Relaxed point defects in Ra3SeSnSi3 (Pnma)

Each is one defect in a periodic cell, named by the atoms that it adds and removes. Nearby atoms may have rearranged, and its site needn't be the most stable one. Unless it was free, the lattice is the bulk crystal's, which may come from another functional.

One Se vacancy (Ra24Se7Si24Sn8), relaxed in r2SCAN+rVV10:
63
Lattice="0 -9.3737 -9.222 0 18.7474 0 12.8879 9.3737 18.444" pbc="T T T"
Sn 0.023 2.343 -8.711
Si 1.538 -7.03 -6.475
Si 1.545 2.343 -6.501
Ra 0.102 2.343 -3.233
Ra 0.079 11.717 -3.237
Si 0.595 -1.149 -2.818
Si 0.595 5.836 -2.818
Si 0.596 8.248 -2.81
Si 0.596 15.186 -2.81
Se 3.343 2.343 -2.242
Si 4.913 -2.344 -1.87
Si 4.913 7.031 -1.87
Sn 0.011 7.035 -0.541
Sn 0.011 16.4 -0.541
Ra 2.772 0.043 0.081
Ra 2.772 4.644 0.081
Ra 2.785 9.409 0.07
Ra 2.785 14.025 0.07
Ra 6.341 -2.336 1.393
Ra 6.341 7.023 1.393
Si 5.847 1.14 1.823
Si 5.847 3.547 1.823
Si 5.854 10.512 1.793
Si 5.854 12.923 1.793
Se 3.101 7.027 2.369
Se 3.101 16.407 2.369
Sn 6.403 2.343 4.109
Sn 6.432 11.717 4.068
Ra 9.207 0.045 4.521
Ra 9.207 4.642 4.521
Ra 9.213 9.412 4.529
Ra 9.213 14.022 4.529
Ra 3.666 4.729 4.712
Ra 3.672 9.337 4.689
Ra 3.672 14.097 4.689
Ra 3.666 18.705 4.712
Sn 6.448 7.031 5.154
Sn 6.448 16.403 5.154
Se 9.78 2.343 6.841
Se 9.787 11.717 6.848
Si 7.027 5.823 7.427
Si 7.028 8.234 7.431
Si 7.028 15.2 7.431
Si 7.027 17.611 7.427
Ra 6.536 21.091 7.839
Ra 6.548 11.717 7.851
Ra 10.112 4.719 9.138
Ra 10.116 9.344 9.148
Ra 10.116 14.09 9.148
Ra 10.112 18.715 9.138
Sn 12.881 2.343 9.764
Si 7.965 11.717 11.109
Si 7.969 21.091 11.088
Se 9.544 7.027 11.459
Se 9.544 16.407 11.459
Si 12.308 3.549 12.037
Si 12.319 10.512 12.013
Si 12.319 12.922 12.013
Si 12.308 19.885 12.037
Ra 12.783 7.032 12.441
Ra 12.783 16.402 12.441
Si 11.365 16.414 15.704
Si 11.365 25.768 15.704
